Relaxed structures from a DFT study of gaseous Ir(Me-amd); name: (N,N'-dimethylacetamidinato)iridium

They can include metastable forms and fragments. An ion may have rearranged or come apart. Learned potentials proposed many of the starting structures.

The neutral form of Ir(Me-amd) (4 C, 9 H, 1 Ir and 2 N atoms, singlet), relaxed in ωB97X-D3(BJ):
16
pbc="F F F"
Ir -2.277 -0.562 -0.74
C -1.225 2.039 0.699
N -1.045 0.828 -0.052
C 0.034 0.061 -0.131
C 1.405 0.373 0.386
N -0.357 -1.051 -0.739
C 0.361 -2.285 -0.889
H -0.256 2.502 0.949
H -1.768 1.846 1.641
H -1.808 2.766 0.113
H 2.172 -0.124 -0.223
H 1.511 0.026 1.426
H 1.592 1.455 0.362
H 1.444 -2.137 -0.751
H 0.019 -3.036 -0.154
H 0.2 -2.7 -1.897

The cation of Ir(Me-amd) (4 C, 9 H, 1 Ir and 2 N atoms, charge +1, doublet), relaxed in ωB97X-D3(BJ):
16
pbc="F F F"
Ir -2.253 -0.646 -0.479
C -1.266 2.097 0.635
N -1.073 0.739 0.163
C 0.036 0.017 0.036
C 1.45 0.384 0.318
N -0.413 -1.161 -0.423
C 0.356 -2.317 -0.844
H -0.298 2.55 0.886
H -1.901 2.094 1.533
H -1.748 2.699 -0.148
H 2.051 0.286 -0.6
H 1.868 -0.296 1.076
H 1.532 1.414 0.685
H 1.255 -2.415 -0.217
H -0.251 -3.224 -0.722
H 0.654 -2.223 -1.9

The anion of Ir(Me-amd) (4 C, 9 H, 1 Ir and 2 N atoms, charge -1, doublet), relaxed in ωB97X-D3(BJ):
16
pbc="F F F"
Ir -2.167 -1.769 1.472
C -0.976 0.554 -2.241
N -1.209 -0.138 -0.999
C -0.304 -0.119 -0.067
C 1.028 0.616 -0.202
N -0.508 -0.775 1.097
C 0.497 -0.751 2.139
H -0.844 1.654 -2.136
H -0.097 0.182 -2.815
H -1.852 0.412 -2.897
H 1.174 1.322 0.631
H 1.87 -0.095 -0.173
H 1.09 1.18 -1.14
H 1.478 -1.153 1.812
H 0.144 -1.383 2.965
H 0.675 0.263 2.555
